Relaxed point defects in MgSnO3 (R-3)

Each is one defect in a periodic cell, named by the atoms that it adds and removes. Nearby atoms may have rearranged, and its site needn't be the most stable one. Unless it was free, the lattice is the bulk crystal's, which may come from another functional.

Sb in place of one Sn atom (Mg38O114SbSn37, charge +1), loosely relaxed in r2SCAN:
190
Lattice="7.8981 10.64 4.7007 13.1636 -1.52 -4.7007 -5.2654 12.16 -4.7007" pbc="T T T"
O 8.713 8.956 -8.236
O 6.033 10.776 -8.237
O 8.95 12.188 -8.236
Mg 7.898 10.64 -7.457
Mg 7.909 7.585 -6.74
Mg 5.247 12.157 -6.74
Mg 10.539 12.177 -6.74
O 9.718 4.728 -5.863
O 6.846 6.066 -5.856
O 12.107 6.069 -5.854
O 4.493 7.456 -5.866
O 9.75 7.471 -5.851
O 1.836 9.279 -5.854
O 12.358 9.282 -5.866
O 4.229 10.62 -5.851
O 1.869 12.02 -5.863
O 12.385 12.015 -5.856
O 4.464 13.837 -5.856
O 9.717 13.827 -5.851
O 6.844 15.179 -5.867
O 12.108 15.171 -5.863
O 9.751 16.57 -5.854
O 7.11 9.312 -5.833
O 9.442 10.62 -5.834
O 7.144 11.985 -5.834
Sn 7.894 4.556 -4.972
Sn 13.16 4.562 -4.974
Sn 0.004 9.122 -4.974
Sn 5.243 9.105 -4.971
Sn 10.555 9.107 -4.971
Sn 2.632 13.684 -4.973
Sn 7.897 13.706 -4.971
Sn 13.169 13.678 -4.972
Sn 10.531 18.234 -4.974
Sb 7.898 10.639 -4.497
Sn 13.164 1.528 -4.433
Sn 5.261 6.073 -4.428
Sn 10.526 6.072 -4.426
Sn -2.625 10.635 -4.433
Sn 2.629 10.648 -4.426
Sn 13.171 10.639 -4.428
Sn 5.262 15.206 -4.428
Sn 10.54 15.198 -4.427
Sn 13.156 19.755 -4.433
O 8.884 9.199 -3.578
O 6.158 10.507 -3.579
O 8.654 12.213 -3.579
O 8.951 0.02 -3.537
O 11.347 1.345 -3.526
O 8.672 3.181 -3.539
O 13.935 3.184 -3.538
O 6.317 4.582 -3.538
O 11.58 4.579 -3.538
O 3.438 5.925 -3.543
O 8.699 5.927 -3.543
O 13.966 5.921 -3.541
O 0.778 7.744 -3.541
O 11.271 7.747 -3.524
O 6.034 7.753 -3.549
O -1.577 9.14 -3.537
O 14.212 9.135 -3.543
O 3.707 9.166 -3.524
O 0.808 10.482 -3.539
O 11.33 10.469 -3.549
O -1.875 12.3 -3.525
O 3.417 12.302 -3.543
O 13.935 12.299 -3.539
O 1.053 13.699 -3.539
O 6.33 13.697 -3.549
O 11.579 13.69 -3.543
O -1.826 15.038 -3.538
O 3.443 15.038 -3.539
O 8.717 15.006 -3.525
O 13.97 15.038 -3.539
O 6.045 16.86 -3.544
O 11.307 16.858 -3.539
O 16.57 16.861 -3.538
O 8.951 18.254 -3.54
O 14.223 18.274 -3.525
O 11.336 19.596 -3.538
Mg 5.264 3.039 -2.672
Mg 10.529 3.036 -2.675
Mg 15.795 3.044 -2.674
Mg -2.628 7.599 -2.674
Mg 2.635 7.602 -2.67
Mg 7.882 7.594 -2.662
Mg 13.16 7.6 -2.67
Mg 10.544 12.149 -2.662
Mg -0.001 12.163 -2.675
Mg 5.269 12.176 -2.663
Mg 15.798 12.158 -2.672
Mg 2.633 16.721 -2.672
Mg 7.9 16.716 -2.671
Mg 13.167 16.719 -2.675
Mg 10.528 21.276 -2.674
Mg 5.269 0 -2.028
Mg 2.631 4.561 -2.03
Mg 7.895 4.56 -2.027
Mg 13.162 4.566 -2.032
Mg 0.006 9.118 -2.032
Mg 5.261 9.102 -1.999
Mg 10.548 9.125 -1.999
Mg 15.795 9.117 -2.03
Mg 2.635 13.682 -2.027
Mg 7.885 13.692 -1.999
Mg 13.165 13.677 -2.027
Mg 18.427 13.682 -2.028
Mg -0.001 18.236 -2.028
Mg 5.268 18.24 -2.03
Mg 10.526 18.235 -2.032
O 4.459 1.678 -1.158
O 1.58 3.019 -1.162
O 6.846 3.02 -1.161
O -0.777 4.422 -1.161
O 4.49 4.417 -1.16
O 9.757 4.419 -1.164
O 1.82 6.243 -1.161
O 7.085 6.245 -1.164
O 12.351 6.244 -1.164
O 17.621 6.236 -1.161
O 4.211 7.572 -1.16
O 9.473 7.587 -1.173
O 14.745 7.574 -1.162
O 1.865 8.981 -1.164
O 7.123 8.981 -1.167
O 12.398 8.979 -1.16
O 17.656 8.978 -1.161
O 4.468 10.802 -1.172
O 9.723 10.798 -1.167
O 14.992 10.8 -1.16
O 1.581 12.14 -1.165
O 6.849 12.14 -1.168
O 12.111 12.132 -1.164
O 17.379 12.141 -1.158
O 4.499 13.541 -1.164
O 9.754 13.53 -1.172
O 15.022 13.538 -1.161
O 1.826 15.36 -1.161
O 7.086 15.366 -1.16
O 12.356 15.359 -1.164
O 4.213 16.702 -1.161
O 9.478 16.693 -1.165
O 1.857 18.099 -1.157
O 7.129 18.102 -1.161
O 4.458 19.921 -1.161
O 6.851 21.261 -1.161
Sn 2.635 1.522 -0.276
Sn 5.263 6.074 -0.268
Sn 10.527 6.081 -0.276
Sn 2.636 10.643 -0.277
Sn 7.899 10.639 -0.272
Sn 13.17 10.641 -0.268
Sn 18.426 10.64 -0.276
Sn 5.262 15.204 -0.268
Sn 10.532 15.195 -0.277
Sn 2.634 19.757 -0.275
Sn 5.267 3.039 0.272
Sn 2.629 7.599 0.274
Sn 7.895 7.6 0.274
Sn 13.166 7.597 0.274
Sn 5.267 12.162 0.273
Sn 10.532 12.157 0.274
Sn 15.796 12.161 0.272
Sn 2.632 16.719 0.272
Sn 7.899 16.723 0.273
O 6.038 4.699 1.163
O 3.682 6.102 1.164
O 8.951 6.101 1.156
O 6.071 7.439 1.159
O 11.337 7.439 1.154
O 3.407 9.262 1.154
O 8.671 9.26 1.158
O 13.937 9.257 1.164
O 6.318 10.66 1.158
O 11.583 10.657 1.159
O 3.442 11.998 1.155
O 8.706 11.999 1.158
O 13.973 11.999 1.163
O 6.041 13.822 1.159
O 11.303 13.82 1.155
O 3.684 15.222 1.163
O 8.951 15.218 1.154
O 6.076 16.56 1.163
Mg 5.265 9.12 2.027
Mg 10.532 9.119 2.027
Mg 7.899 13.681 2.026
Mg 7.898 10.64 2.67
O 6.848 9.101 3.545
O 9.756 10.499 3.546
O 7.091 12.318 3.546

Ag in place of one Mg atom (AgMg15O48Sn16, charge -1), loosely relaxed in r2SCAN:
80
Lattice="-5.2654 -9.12 0 -10.5309 0 0 -5.2654 -3.04 -9.4013" pbc="T T T"
Sn -15.793 -9.122 -9.137
Sn -10.543 -9.088 -9.145
Sn -13.124 -4.564 -9.146
Sn -7.919 -4.588 -9.147
O -12.36 -9.281 -8.251
O -9.745 -7.432 -8.257
O -12.091 -6.082 -8.257
O -6.839 -6.066 -8.251
O -9.748 -4.725 -8.257
O -14.79 -10.605 -8.24
O -9.33 -10.374 -8.229
O -17.581 -9.246 -8.241
O -15.01 -7.508 -8.241
O -14.844 -4.969 -8.23
O -12.385 -2.891 -8.25
O -7.409 -2.895 -8.229
Ag -5.265 -3.038 -7.748
Mg -13.165 -7.6 -7.371
Mg -7.893 -7.604 -7.371
Mg -10.526 -3.037 -7.37
Mg -13.163 -10.652 -6.727
Mg -18.436 -10.634 -6.727
Mg -15.784 -6.074 -6.729
Mg -10.528 -6.08 -6.741
O -16.565 -10.78 -5.853
O -13.971 -8.96 -5.852
O -16.844 -7.622 -5.853
O -11.578 -7.61 -5.854
O -8.677 -6.225 -5.855
O -11.33 -4.407 -5.854
O -11.395 -10.722 -5.761
O -8.703 -8.948 -5.84
O -13.923 -6.23 -5.841
O -6.075 -4.513 -5.76
O -8.958 -3.065 -5.839
O -14.114 -3.007 -5.76
Sn -15.795 -9.12 -4.971
Sn -10.535 -9.109 -4.953
Sn -13.149 -4.561 -4.953
Sn -7.9 -4.571 -4.952
Sn -5.264 -3.042 -4.522
Sn -13.165 -7.598 -4.423
Sn -7.895 -7.604 -4.424
Sn -10.525 -3.037 -4.423
O -12.123 -9.068 -3.498
O -6.842 -9.109 -3.534
O -14.994 -7.759 -3.533
O -9.722 -7.752 -3.534
O -7.145 -5.967 -3.497
O -12.38 -5.94 -3.534
O -9.482 -4.546 -3.535
O -4.205 -4.523 -3.537
O -12.318 -3.205 -3.498
O -7.074 -3.214 -3.537
O -9.75 -1.371 -3.532
O -4.509 -1.383 -3.538
Mg -10.528 -6.081 -2.673
Mg -5.256 -6.061 -2.691
Mg -7.882 -1.537 -2.691
Mg -2.651 -1.524 -2.692
Mg -15.794 -9.12 -2.015
Mg -10.533 -9.123 -2.043
Mg -13.161 -4.556 -2.042
Mg -7.891 -4.562 -2.042
O -8.678 -9.272 -1.21
O -11.334 -7.437 -1.176
O -14.218 -6.087 -1.209
O -8.952 -6.099 -1.176
O -11.3 -4.706 -1.175
O -6.039 -4.698 -1.176
O -8.69 -2.882 -1.21
O -3.44 -2.886 -1.177
O -6.308 -1.539 -1.177
O -13.947 -9.249 -1.126
O -6.077 -7.457 -1.125
O -11.564 -1.537 -1.126
Sn -13.148 -7.563 -0.281
Sn -7.936 -7.608 -0.281
Sn -10.5 -3.07 -0.281
Sn -5.263 -3.039 -0.286

Ag in place of one Mg atom (AgMg37O114Sn38, charge +1, atomic moments summing to 1.9 μB), relaxed in r2SCAN:
190
Lattice="7.8981 10.64 4.7007 13.1636 -1.52 -4.7007 -5.2654 12.16 -4.7007" pbc="T T T"
O 8.754 8.891 -8.223
O 5.956 10.773 -8.223
O 8.985 12.255 -8.223
Ag 7.898 10.64 -7.323
Mg 7.904 7.549 -6.728
Mg 5.219 12.18 -6.728
Mg 10.571 12.19 -6.728
O 9.719 4.725 -5.863
O 6.843 6.048 -5.86
O 12.109 6.065 -5.861
O 4.495 7.461 -5.86
O 9.754 7.461 -5.854
O 1.832 9.281 -5.861
O 12.353 9.282 -5.86
O 4.217 10.621 -5.855
O 1.866 12.021 -5.862
O 12.401 12.021 -5.86
O 4.451 13.849 -5.859
O 9.723 13.837 -5.855
O 6.847 15.176 -5.861
O 12.11 15.173 -5.863
O 9.755 16.573 -5.861
O 7.118 9.235 -5.795
O 9.505 10.666 -5.795
O 7.072 12.019 -5.795
Sn 7.897 4.553 -4.967
Sn 13.165 4.571 -4.975
Sn 0.01 9.113 -4.975
Sn 2.628 13.686 -4.968
Sn 13.171 13.682 -4.967
Sn 10.521 18.234 -4.975
Sn 5.235 9.117 -4.949
Sn 10.548 9.094 -4.949
Sn 7.912 13.708 -4.949
Sn 13.147 1.553 -4.448
Sn 5.265 6.076 -4.426
Sn 10.53 6.069 -4.424
Sn -2.595 10.638 -4.449
Sn 2.625 10.645 -4.424
Sn 13.167 10.642 -4.426
Sn 5.262 15.202 -4.426
Sn 10.54 15.204 -4.425
Sn 13.143 19.729 -4.448
Sn 7.898 10.64 -4.336
O 8.945 0.022 -3.543
O 11.34 1.345 -3.535
O 8.673 3.177 -3.538
O 13.937 3.189 -3.543
O 6.318 4.581 -3.536
O 11.583 4.575 -3.54
O 3.442 5.923 -3.537
O 8.705 5.916 -3.538
O 13.97 5.92 -3.538
O 0.775 7.741 -3.538
O 6.039 7.744 -3.54
O 11.303 7.729 -3.526
O -1.573 9.136 -3.543
O 3.676 9.148 -3.526
O 8.958 9.13 -3.521
O 14.211 9.14 -3.537
O 0.803 10.482 -3.541
O 6.06 10.477 -3.521
O 11.336 10.477 -3.54
O -1.872 12.307 -3.535
O 3.404 12.303 -3.538
O 8.677 12.313 -3.521
O 13.936 12.301 -3.537
O 1.049 13.701 -3.537
O 6.321 13.699 -3.539
O 11.586 13.701 -3.537
O -1.821 15.043 -3.543
O 3.441 15.038 -3.537
O 8.717 15.043 -3.526
O 13.974 15.041 -3.538
O 6.042 16.857 -3.537
O 11.309 16.863 -3.541
O 16.572 16.856 -3.543
O 8.95 18.259 -3.537
O 14.227 18.268 -3.535
O 11.332 19.595 -3.543
Mg 5.267 3.042 -2.672
Mg 10.53 3.04 -2.671
Mg 15.794 3.047 -2.674
Mg -2.625 7.598 -2.674
Mg 2.631 7.599 -2.666
Mg 7.897 7.587 -2.658
Mg 13.166 7.598 -2.666
Mg 0.001 12.161 -2.671
Mg 5.255 12.167 -2.659
Mg 10.543 12.165 -2.659
Mg 15.794 12.159 -2.672
Mg 2.635 16.718 -2.672
Mg 7.899 16.723 -2.666
Mg 13.165 16.718 -2.671
Mg 10.526 21.274 -2.674
Mg 5.274 0 -2.035
Mg 2.635 4.565 -2.028
Mg 7.898 4.559 -2.024
Mg 13.161 4.562 -2.029
Mg 0.004 9.121 -2.03
Mg 5.262 9.12 -2.006
Mg 10.532 9.117 -2.006
Mg 15.791 9.119 -2.028
Mg 2.632 13.68 -2.024
Mg 7.9 13.683 -2.006
Mg 13.164 13.68 -2.024
Mg 18.425 13.687 -2.035
Mg -0.004 18.232 -2.035
Mg 5.269 18.236 -2.028
Mg 10.531 18.236 -2.029
O 4.47 1.679 -1.164
O 1.578 3.019 -1.162
O 6.847 3.022 -1.16
O -0.776 4.431 -1.171
O 4.492 4.419 -1.158
O 9.759 4.417 -1.161
O 1.825 6.243 -1.16
O 7.09 6.242 -1.159
O 12.356 6.239 -1.157
O 17.613 6.232 -1.171
O 4.213 7.58 -1.157
O 9.478 7.576 -1.154
O 14.743 7.578 -1.161
O 1.858 8.979 -1.157
O 7.127 8.979 -1.155
O 12.39 8.978 -1.156
O 17.658 8.977 -1.161
O 4.456 10.803 -1.154
O 9.722 10.802 -1.155
O 14.989 10.801 -1.158
O 1.579 12.139 -1.161
O 6.845 12.137 -1.155
O 12.111 12.138 -1.16
O 17.372 12.15 -1.165
O 4.494 13.539 -1.159
O 9.761 13.54 -1.153
O 15.021 13.539 -1.16
O 1.827 15.359 -1.16
O 7.092 15.361 -1.156
O 12.357 15.363 -1.161
O 4.213 16.7 -1.159
O 9.481 16.7 -1.157
O 1.853 18.09 -1.164
O 7.127 18.098 -1.16
O 4.459 19.923 -1.161
O 6.859 21.256 -1.172
Sn 2.653 1.529 -0.29
Sn 5.265 6.079 -0.272
Sn 10.531 6.076 -0.269
Sn 2.63 10.642 -0.27
Sn 7.899 10.64 -0.263
Sn 13.165 10.64 -0.272
Sn 18.411 10.652 -0.291
Sn 5.265 15.201 -0.272
Sn 10.535 15.202 -0.269
Sn 2.631 19.739 -0.29
Sn 5.273 3.046 0.271
Sn 2.632 7.601 0.275
Sn 7.9 7.596 0.278
Sn 13.163 7.598 0.276
Sn 5.262 12.16 0.278
Sn 10.533 12.163 0.278
Sn 15.788 12.163 0.271
Sn 2.634 16.711 0.271
Sn 7.9 16.721 0.275
O 6.04 4.703 1.163
O 3.685 6.102 1.162
O 8.952 6.099 1.166
O 6.073 7.441 1.162
O 11.338 7.436 1.162
O 3.404 9.262 1.162
O 8.668 9.26 1.17
O 13.936 9.261 1.161
O 6.319 10.663 1.171
O 11.582 10.658 1.163
O 3.439 11.998 1.165
O 8.708 11.996 1.17
O 13.969 11.999 1.163
O 6.042 13.82 1.162
O 11.305 13.823 1.166
O 3.686 15.218 1.163
O 8.953 15.221 1.163
O 6.074 16.558 1.161
Mg 5.263 9.12 2.019
Mg 10.532 9.118 2.019
Mg 7.9 13.682 2.018
Mg 7.898 10.64 2.676
O 6.852 9.103 3.561
O 9.752 10.503 3.561
O 7.091 12.314 3.561

Ag in place of one Mg atom (AgMg37O114Sn38, charge +3), relaxed in r2SCAN:
190
Lattice="7.8981 10.64 4.7007 13.1636 -1.52 -4.7007 -5.2654 12.16 -4.7007" pbc="T T T"
O 8.715 9.005 -8.171
O 6.078 10.747 -8.172
O 8.904 12.163 -8.171
Ag 7.898 10.639 -7.216
Mg 7.905 7.508 -6.73
Mg 5.183 12.199 -6.73
Mg 10.606 12.211 -6.731
O 9.712 4.731 -5.872
O 6.844 6.044 -5.863
O 12.102 6.069 -5.858
O 4.506 7.467 -5.873
O 9.744 7.462 -5.861
O 1.839 9.284 -5.857
O 12.342 9.288 -5.874
O 4.223 10.629 -5.861
O 1.875 12.023 -5.871
O 12.405 12.023 -5.862
O 9.727 13.826 -5.861
O 4.447 13.85 -5.862
O 6.846 15.163 -5.874
O 12.108 15.163 -5.872
O 9.754 16.565 -5.857
O 7.145 9.283 -5.839
O 9.448 10.665 -5.841
O 7.1 11.97 -5.84
Sn 7.896 4.545 -4.965
Sn 13.168 4.575 -4.979
Sn 0.012 9.109 -4.979
Sn 5.201 9.122 -4.954
Sn 10.561 9.062 -4.954
Sn 2.622 13.689 -4.965
Sn 7.933 13.734 -4.953
Sn 13.177 13.684 -4.965
Sn 10.516 18.235 -4.979
Sn 13.134 1.554 -4.446
Sn 10.528 6.05 -4.421
Sn 5.269 6.072 -4.432
Sn -2.588 10.648 -4.446
Sn 13.169 10.646 -4.432
Sn 2.609 10.657 -4.421
Sn 5.258 15.2 -4.431
Sn 10.558 15.211 -4.421
Sn 13.149 19.716 -4.446
Sn 7.898 10.639 -4.233
O 8.983 -0.007 -3.553
O 6.071 7.77 -3.589
O 11.296 10.491 -3.589
O 6.327 13.657 -3.588
O -1.864 15.024 -3.554
O 16.578 16.901 -3.555
O 11.337 1.328 -3.526
O 8.672 3.166 -3.538
O 13.935 3.17 -3.539
O 6.32 4.585 -3.534
O 11.59 4.561 -3.544
O 3.45 5.93 -3.541
O 8.707 5.907 -3.539
O 13.973 5.91 -3.536
O 0.766 7.744 -3.536
O 11.297 7.722 -3.531
O -1.588 9.147 -3.539
O 8.961 9.11 -3.538
O 14.202 9.142 -3.541
O 3.673 9.155 -3.53
O 0.788 10.482 -3.544
O 6.042 10.484 -3.538
O -1.884 12.317 -3.526
O 3.396 12.305 -3.539
O 8.692 12.324 -3.538
O 13.931 12.299 -3.535
O 1.04 13.707 -3.537
O 11.592 13.706 -3.539
O 3.444 15.034 -3.534
O 8.725 15.041 -3.53
O 13.984 15.046 -3.538
O 6.045 16.846 -3.541
O 11.318 16.875 -3.545
O 8.958 18.265 -3.536
O 14.243 18.272 -3.525
O 11.349 19.601 -3.539
Mg 5.27 3.042 -2.675
Mg 10.523 3.045 -2.672
Mg 15.792 3.057 -2.676
Mg -2.614 7.595 -2.676
Mg 2.625 7.598 -2.667
Mg 13.169 7.593 -2.667
Mg 0.009 12.164 -2.671
Mg 15.792 12.161 -2.675
Mg 2.633 16.714 -2.675
Mg 7.902 16.727 -2.666
Mg 13.164 16.709 -2.672
Mg 10.519 21.266 -2.676
Mg 7.905 7.563 -2.647
Mg 5.232 12.171 -2.647
Mg 10.559 12.183 -2.647
Mg 5.283 -0.005 -2.043
Mg 2.634 4.565 -2.025
Mg 7.898 4.554 -2.02
Mg 13.16 4.566 -2.029
Mg 0.008 9.119 -2.03
Mg 5.257 9.121 -1.994
Mg 10.534 9.11 -1.994
Mg 15.791 9.118 -2.025
Mg 2.629 13.683 -2.02
Mg 7.904 13.686 -1.994
Mg 13.169 13.681 -2.02
Mg 18.425 13.696 -2.043
Mg -0.012 18.226 -2.043
Mg 5.271 18.236 -2.025
Mg 10.527 18.232 -2.029
O 4.48 1.673 -1.165
O 6.842 3.024 -1.158
O -0.776 4.425 -1.166
O 4.483 4.412 -1.151
O 9.763 4.417 -1.16
O 1.826 6.24 -1.159
O 7.085 6.243 -1.165
O 12.356 6.24 -1.156
O 17.618 6.234 -1.167
O 4.216 7.577 -1.166
O 9.477 7.574 -1.155
O 14.745 7.58 -1.161
O 1.861 8.98 -1.156
O 7.133 8.986 -1.171
O 12.392 8.982 -1.165
O 4.456 10.806 -1.154
O 9.714 10.803 -1.172
O 15 10.796 -1.151
O 1.577 12.135 -1.162
O 6.849 12.129 -1.172
O 12.113 12.133 -1.166
O 17.373 12.161 -1.166
O 4.497 13.543 -1.164
O 9.764 13.538 -1.154
O 15.021 13.532 -1.157
O 1.832 15.361 -1.157
O 7.089 15.359 -1.165
O 12.355 15.365 -1.161
O 4.213 16.71 -1.152
O 9.48 16.698 -1.156
O 1.843 18.084 -1.165
O 7.124 18.098 -1.159
O 6.853 21.259 -1.167
O 1.568 2.994 -1.126
O 17.684 8.98 -1.124
O 4.442 19.944 -1.125
Sn 2.671 1.508 -0.31
Sn 5.262 6.079 -0.273
Sn 10.533 6.076 -0.266
Sn 2.63 10.641 -0.266
Sn 7.899 10.64 -0.255
Sn 13.167 10.637 -0.273
Sn 18.42 10.678 -0.31
Sn 5.268 15.204 -0.273
Sn 10.533 15.201 -0.266
Sn 2.605 19.732 -0.31
Sn 5.266 3.048 0.272
Sn 2.634 7.603 0.274
Sn 7.899 7.597 0.274
Sn 13.16 7.598 0.274
Sn 5.264 12.161 0.275
Sn 10.533 12.16 0.274
Sn 15.789 12.155 0.272
Sn 2.64 16.714 0.271
Sn 7.902 16.717 0.274
O 6.031 4.699 1.165
O 3.684 6.104 1.161
O 8.952 6.104 1.174
O 6.077 7.438 1.162
O 11.337 7.434 1.17
O 3.405 9.264 1.169
O 8.668 9.257 1.173
O 13.935 9.258 1.161
O 6.317 10.665 1.174
O 11.583 10.663 1.162
O 3.444 11.995 1.173
O 8.711 11.997 1.173
O 13.977 11.992 1.165
O 6.037 13.818 1.161
O 11.301 13.819 1.173
O 3.688 15.227 1.164
O 8.955 15.22 1.17
O 6.077 16.558 1.16
Mg 5.266 9.113 2.007
Mg 10.537 9.123 2.006
Mg 7.893 13.682 2.007
Mg 7.898 10.639 2.665
O 6.853 9.11 3.568
O 9.744 10.498 3.569
O 7.098 12.309 3.569

Ag in place of one Mg atom (AgMg37O114Sn38, atomic moments summing to 0.9 μB), loosely relaxed in r2SCAN:
190
Lattice="7.8981 10.64 4.7007 13.1636 -1.52 -4.7007 -5.2654 12.16 -4.7007" pbc="T T T"
O 8.772 8.87 -8.238
O 5.798 10.788 -8.243
O 9.033 12.298 -8.237
Ag 7.901 10.644 -7.425
Mg 7.912 7.581 -6.719
Mg 5.232 12.159 -6.741
Mg 10.552 12.161 -6.707
O 9.72 4.727 -5.863
O 6.844 6.059 -5.859
O 12.113 6.063 -5.86
O 4.494 7.469 -5.856
O 1.832 9.28 -5.861
O 1.859 12.018 -5.857
O 12.41 12.018 -5.852
O 4.456 13.841 -5.859
O 6.848 15.174 -5.858
O 12.112 15.175 -5.861
O 9.751 16.569 -5.862
O 9.773 7.466 -5.844
O 7.118 9.217 -5.784
O 12.375 9.275 -5.843
O 4.21 10.617 -5.845
O 7.09 12.028 -5.819
O 9.724 13.843 -5.85
O 9.597 10.684 -5.685
Sn 7.897 4.567 -4.968
Sn 13.164 4.569 -4.974
Sn 0.014 9.113 -4.975
Sn 2.633 13.678 -4.971
Sn 7.905 13.691 -4.951
Sn 13.171 13.683 -4.97
Sn 10.512 18.228 -4.977
Sn 5.262 9.124 -4.949
Sn 10.568 9.105 -4.919
Sn 13.141 1.539 -4.446
Sn 5.263 6.083 -4.426
Sn 10.531 6.074 -4.424
Sn -2.594 10.642 -4.446
Sn 2.631 10.644 -4.424
Sn 7.929 10.631 -4.4
Sn 13.18 10.641 -4.414
Sn 5.265 15.198 -4.428
Sn 10.538 15.199 -4.424
Sn 13.126 19.739 -4.45
O 11.304 19.58 -3.551
O 8.894 0.062 -3.536
O 11.331 1.352 -3.54
O 8.667 3.192 -3.541
O 13.931 3.187 -3.548
O 6.315 4.585 -3.537
O 11.58 4.573 -3.541
O 3.439 5.922 -3.539
O 8.705 5.922 -3.536
O 13.972 5.919 -3.537
O 0.779 7.739 -3.539
O 6.031 7.735 -3.522
O 11.312 7.718 -3.512
O -1.566 9.138 -3.545
O 3.684 9.147 -3.525
O 8.964 9.128 -3.495
O 14.224 9.133 -3.535
O 0.808 10.48 -3.539
O 6.088 10.478 -3.529
O 11.391 10.457 -3.473
O -1.856 12.303 -3.536
O 3.41 12.301 -3.537
O 8.659 12.314 -3.511
O 13.944 12.31 -3.536
O 1.058 13.699 -3.537
O 6.317 13.704 -3.532
O 11.585 13.696 -3.538
O -1.795 15.046 -3.536
O 3.441 15.039 -3.539
O 8.713 15.044 -3.529
O 13.971 15.046 -3.539
O 6.037 16.855 -3.534
O 11.307 16.859 -3.541
O 16.568 16.854 -3.539
O 8.938 18.25 -3.538
O 14.22 18.273 -3.54
Mg 5.263 3.048 -2.67
Mg 10.526 3.035 -2.671
Mg 15.792 3.033 -2.674
Mg -2.628 7.607 -2.671
Mg 2.636 7.601 -2.668
Mg 7.897 7.598 -2.661
Mg 13.169 7.596 -2.662
Mg 0.006 12.16 -2.66
Mg 5.271 12.158 -2.669
Mg 10.536 12.15 -2.669
Mg 15.795 12.163 -2.671
Mg 2.637 16.718 -2.669
Mg 7.895 16.718 -2.667
Mg 13.166 16.728 -2.67
Mg 10.532 21.281 -2.679
Mg 5.272 0.003 -2.034
Mg 2.634 4.565 -2.029
Mg 7.9 4.563 -2.026
Mg 13.159 4.556 -2.03
Mg 0.005 9.121 -2.026
Mg 5.268 9.12 -2.015
Mg 10.533 9.112 -1.997
Mg 15.782 9.12 -2.035
Mg 2.638 13.679 -2.026
Mg 7.899 13.681 -2.014
Mg 13.159 13.683 -2.026
Mg 18.424 13.685 -2.029
Mg -0.004 18.232 -2.03
Mg 5.268 18.238 -2.025
Mg 10.53 18.238 -2.032
O 4.472 1.683 -1.162
O 1.578 3.025 -1.175
O 6.852 3.021 -1.161
O -0.777 4.43 -1.17
O 4.495 4.421 -1.158
O 9.759 4.418 -1.158
O 1.825 6.242 -1.161
O 7.093 6.241 -1.154
O 12.357 6.233 -1.153
O 17.606 6.228 -1.171
O 4.214 7.578 -1.157
O 14.736 7.575 -1.161
O 1.861 8.976 -1.162
O 17.632 8.974 -1.202
O 4.461 10.802 -1.156
O 14.975 10.808 -1.167
O 1.591 12.141 -1.157
O 6.847 12.139 -1.15
O 12.108 12.146 -1.151
O 17.362 12.154 -1.165
O 4.497 13.541 -1.158
O 9.759 13.54 -1.153
O 15.016 13.553 -1.163
O 1.83 15.361 -1.159
O 7.091 15.361 -1.156
O 12.354 15.366 -1.159
O 4.214 16.7 -1.156
O 9.479 16.702 -1.159
O 1.856 18.094 -1.162
O 7.127 18.098 -1.158
O 4.459 19.921 -1.167
O 6.86 21.255 -1.171
O 9.477 7.574 -1.144
O 7.124 8.978 -1.145
O 12.389 8.97 -1.144
O 9.721 10.8 -1.146
Sn 2.654 1.538 -0.282
Sn 5.266 6.083 -0.269
Sn 10.533 6.076 -0.264
Sn 2.634 10.636 -0.273
Sn 7.896 10.64 -0.258
Sn 13.155 10.639 -0.272
Sn 18.384 10.641 -0.285
Sn 5.267 15.2 -0.268
Sn 10.53 15.203 -0.27
Sn 2.627 19.75 -0.285
Sn 5.284 3.045 0.276
Sn 2.633 7.598 0.274
Sn 7.898 7.598 0.285
Sn 13.161 7.598 0.282
Sn 5.264 12.162 0.278
Sn 10.53 12.163 0.281
Sn 15.769 12.182 0.27
Sn 2.632 16.713 0.276
Sn 7.899 16.72 0.276
O 6.048 4.707 1.162
O 3.683 6.095 1.162
O 8.95 6.098 1.169
O 6.071 7.441 1.169
O 11.337 7.436 1.166
O 3.403 9.257 1.153
O 8.666 9.26 1.174
O 13.935 9.263 1.163
O 6.316 10.665 1.169
O 11.576 10.659 1.168
O 3.436 12.004 1.156
O 8.706 11.999 1.172
O 13.949 12.009 1.158
O 6.038 13.822 1.166
O 11.303 13.826 1.165
O 3.686 15.22 1.163
O 8.95 15.223 1.161
O 6.072 16.562 1.163
Mg 5.257 9.124 2.022
Mg 10.528 9.118 2.026
Mg 7.898 13.682 2.026
Mg 7.895 10.644 2.683
O 6.845 9.108 3.557
O 9.757 10.507 3.561
O 7.078 12.313 3.563
